Relaxed structures from a DFT study of gaseous AuMe(C2H4); name: (ethylene)(methyl)gold

They can include metastable forms and fragments. An ion may have rearranged or come apart. Learned potentials proposed many of the starting structures.

The neutral form of AuMe(C2H4) (1 Au, 3 C and 7 H atoms, singlet), relaxed in ωB97X-D3(BJ):
11
pbc="F F F"
Au 0.339 0.081 -0.031
C 2.327 0.555 -0.219
H 2.452 1.641 -0.27
H 2.908 0.189 0.631
H 2.747 0.128 -1.134
C -1.581 -1.072 0.047
C -1.875 0.24 0.281
H -1.679 -1.5 -0.944
H -1.443 -1.77 0.865
H -2.215 0.889 -0.518
H -1.979 0.619 1.292

The cation of AuMe(C2H4) (1 Au, 3 C and 7 H atoms, charge +1, doublet), relaxed in ωB97X-D3(BJ):
11
pbc="F F F"
Au 0.373 0.068 -0.036
C 2.435 0.626 -0.205
H 2.422 1.699 -0.023
H 2.872 0.009 0.582
H 2.641 0.314 -1.229
C -1.806 -0.332 -0.527
C -1.639 -0.541 0.819
H -2.176 0.619 -0.9
H -1.776 -1.161 -1.228
H -1.873 0.24 1.536
H -1.474 -1.54 1.21

The anion of AuMe(C2H4) (1 Au, 3 C and 7 H atoms, charge -1, doublet), relaxed in ωB97X-D3(BJ):
11
pbc="F F F"
Au 0.557 -0.221 -0.103
C 2.515 0.51 -0.255
H 2.55 1.606 -0.185
H 3.161 0.116 0.543
H 2.981 0.233 -1.212
C -1.456 -0.939 0.059
C -2.284 0.232 0.327
H -1.707 -1.437 -0.886
H -1.479 -1.677 0.869
H -2.537 0.913 -0.482
H -2.302 0.665 1.324
